Relaxed point defects in BeZnGe2As4 (I-4)

Each is one defect in a periodic cell, named by the atoms that it adds and removes. Nearby atoms may have rearranged, and its site needn't be the most stable one. Unless it was free, the lattice is the bulk crystal's, which may come from another functional.

One Zn vacancy (As32Be8Ge16Zn7), relaxed in r2SCAN:
63
Lattice="-11.0602 0 0 0 -11.0602 0 16.5904 16.5904 11.0502" pbc="T T T"
Ge -8.334 -8.253 0.037
Ge -2.726 -8.337 0.037
Be 0.017 -5.585 0.049
Be -5.526 -5.533 0.002
Ge -8.303 -2.764 0.007
Ge -2.757 -2.766 0.007
Be -5.534 0.003 0.002
Be -0.017 0.055 0.049
As -4.209 -6.846 1.319
As -6.848 -4.231 1.328
As -1.303 -4.234 1.334
As -4.212 -1.3 1.328
As 1.303 -1.297 1.334
As -6.852 1.316 1.319
As 1.189 -6.984 1.457
As -1.189 1.454 1.457
Ge 2.71 -5.57 2.734
Ge -2.71 0.04 2.734
Ge -2.725 -5.586 2.786
Zn -5.53 -2.765 2.761
Zn 0 -2.765 2.768
Ge 2.725 0.056 2.786
Zn -5.53 2.765 2.752
As 1.312 1.577 4.065
As -1.312 3.954 4.065
As -4.064 -4.083 4.192
As 1.449 -4.087 4.201
As -1.449 -1.443 4.201
As 4.064 -1.447 4.192
As -4.062 1.461 4.186
As 4.062 4.069 4.186
Be -2.762 -2.76 5.518
Be 2.762 -2.77 5.518
Ge 0.043 0.039 5.483
Ge 5.53 0.008 5.513
Be 2.711 2.749 5.472
Be -2.711 2.781 5.472
Ge -0.043 5.491 5.483
Ge 5.53 5.522 5.513
As 4.048 1.461 6.83
As 9.605 1.451 6.834
As 1.455 4.08 6.834
As 7.012 4.069 6.83
As 4.072 6.981 6.846
As 9.596 6.982 6.843
As 1.464 9.608 6.843
As 6.988 9.61 6.846
Ge 5.53 2.765 8.286
Ge 11.06 2.765 8.278
Zn 2.76 5.525 8.286
Zn 8.29 5.535 8.284
Ge 5.53 8.295 8.292
Ge 11.06 8.295 8.285
Zn 2.77 11.055 8.284
Zn 8.3 11.065 8.286
As 4.225 4.247 9.741
As 9.746 4.223 9.724
As 6.844 6.84 9.736
As 12.374 6.831 9.727
As 4.216 9.751 9.736
As 9.746 9.759 9.727
As 6.835 12.343 9.741
As 12.374 12.367 9.724
